Relaxed structures: P-3m1 La2O3(0001) on P63mc ZnO(0001)A

3 cells of La2O3(0001) on 4 of ZnO(0001)A, with [01-10] along [11-20]; the film is strained by −4.9% and −4.9% in the plane and +6.2% along its normal. The learned potential PET-MAD placed the film on the substrate, for up to three pairs of terminations. DFT then relaxed up to 6 Å on each side of the interface, with the rest of the substrate held and the rest of the film rigid, and the same atoms of each slab alone.

The strained slab of P-3m1 La2O3(0001) alone (18 La and 27 O atoms), relaxed in r2SCAN+rVV10:
45
Lattice="6.4641 0 0 -3.232 5.5981 0 0 0 30.72" pbc="T T F"
O 3.764 0.928 6.557
O 0.532 2.795 6.557
O 3.764 4.66 6.557
La 1.609 0.928 7.3
La 4.841 2.794 7.3
La 1.609 4.66 7.3
O 5.92 0.928 8.896
O 2.688 2.794 8.896
O -0.545 4.66 8.896
La 3.764 0.928 10.483
La 0.532 2.794 10.483
La 3.764 4.66 10.483
O 1.61 0.928 11.235
O 4.842 2.794 11.235
O 1.61 4.66 11.235
O 3.764 0.928 13.024
O 0.532 2.794 13.024
O 3.764 4.66 13.024
La 1.61 0.928 13.772
La 4.842 2.794 13.772
La 1.61 4.66 13.772
O 5.922 0.929 15.358
O 2.69 2.795 15.358
O -0.542 4.661 15.358
La 3.767 0.928 16.946
La 0.534 2.794 16.946
La 3.767 4.66 16.946
O 1.612 0.928 17.692
O 4.844 2.794 17.692
O 1.612 4.66 17.692
O 3.765 0.93 19.459
O 0.533 2.796 19.459
O 3.765 4.662 19.459
La 1.608 0.927 20.22
La 4.84 2.793 20.22
La 1.608 4.659 20.22
O -0.538 0.937 21.804
O 2.694 2.803 21.804
O -0.538 4.669 21.804
La 3.766 0.929 23.412
La 0.534 2.795 23.412
La 3.766 4.661 23.412
O 1.612 0.929 24.17
O 4.844 2.796 24.17
O 1.612 4.662 24.17

The interface (18 La, 63 O and 36 Zn atoms), relaxed in r2SCAN+rVV10:
117
Lattice="6.4641 0 0 -3.232 5.5981 0 0 0 56" pbc="T T F"
O 1.612 0.902 7.401
O -0.032 3.749 7.406
O 3.259 3.75 7.404
Zn -1.618 4.667 7.91
Zn 0.236 2.005 7.983
Zn 2.99 2.005 7.979
Zn 1.613 4.393 7.973
O -0.012 1.861 9.922
O 3.242 1.861 9.918
O 1.615 4.678 9.915
O -1.617 4.666 9.959
Zn 1.615 0.912 10.558
Zn 4.846 0.931 10.561
Zn -0.019 3.743 10.557
Zn 3.249 3.742 10.556
O 1.616 0.933 12.528
O 4.848 0.933 12.528
O 0 3.732 12.528
O 3.232 3.732 12.528
Zn 0 1.866 13.153
Zn 3.232 1.866 13.153
Zn -1.616 4.665 13.153
Zn 1.616 4.665 13.153
O 0 1.866 15.129
O 3.232 1.866 15.129
O -1.616 4.665 15.129
O 1.616 4.665 15.129
Zn 1.616 0.933 15.754
Zn 4.848 0.933 15.754
Zn 0 3.732 15.754
Zn 3.232 3.732 15.754
O 1.616 0.933 17.73
O 4.848 0.933 17.73
O 0 3.732 17.73
O 3.232 3.732 17.73
Zn 0 1.866 18.355
Zn 3.232 1.866 18.355
Zn -1.616 4.665 18.355
Zn 1.616 4.665 18.355
O 0 1.866 20.33
O 3.232 1.866 20.33
O -1.616 4.665 20.33
O 1.616 4.665 20.33
Zn 1.616 0.933 20.956
Zn 4.848 0.933 20.956
Zn 0 3.732 20.956
Zn 3.232 3.732 20.956
O 1.616 0.933 22.931
O 4.848 0.933 22.931
O 0 3.732 22.931
O 3.232 3.732 22.931
Zn 0 1.866 23.557
Zn 3.232 1.866 23.557
Zn -1.616 4.665 23.557
Zn 1.616 4.665 23.557
O -0.001 1.865 25.526
O 3.279 1.869 25.518
O 1.596 4.621 25.518
O -1.643 4.704 25.518
Zn 4.868 0.885 26.153
Zn 1.646 0.974 26.153
Zn -0.051 3.737 26.153
Zn 3.232 3.731 26.168
O 4.919 0.772 28.112
O 1.715 1.075 28.112
O -0.173 3.746 28.112
O 3.233 3.731 28.131
Zn -0.002 1.864 28.715
Zn 3.423 1.87 28.764
Zn 1.525 4.493 28.764
Zn -1.716 4.828 28.765
O -0.008 1.861 30.622
O 3.899 1.885 30.683
O 1.303 4.063 30.681
O -1.965 5.236 30.683
La 5.443 0.114 31.741
La 2.012 1.857 31.739
La -1.018 3.608 31.743
O 3.237 3.728 33.309
O 0.005 5.593 33.294
O 0.002 1.861 33.506
La 4.308 1.861 34.967
La 1.08 3.727 34.966
La -2.154 5.589 34.966
O 2.154 1.859 35.718
O -1.074 3.725 35.718
O 2.156 5.594 35.719
O 4.31 1.86 37.505
O 1.078 3.726 37.505
O -2.154 5.592 37.505
La 2.156 1.859 38.252
La -1.076 3.725 38.252
La 2.156 5.591 38.252
O 0.004 1.86 39.839
O 3.236 3.726 39.839
O 0.004 5.592 39.839
La 4.313 1.86 41.427
La 1.081 3.726 41.427
La -2.151 5.592 41.427
O 2.158 1.86 42.173
O -1.074 3.726 42.173
O 2.158 5.592 42.173
O 4.311 1.861 43.939
O 1.079 3.727 43.939
O -2.153 5.593 43.939
La 2.154 1.859 44.701
La -1.078 3.725 44.701
La 2.154 5.591 44.701
O 3.24 0.002 46.285
O 0.008 1.868 46.285
O 3.24 3.734 46.285
La 4.312 1.861 47.892
La 1.08 3.727 47.892
La -2.152 5.593 47.892
O 2.158 1.861 48.651
O -1.074 3.727 48.651
O 2.158 5.593 48.651
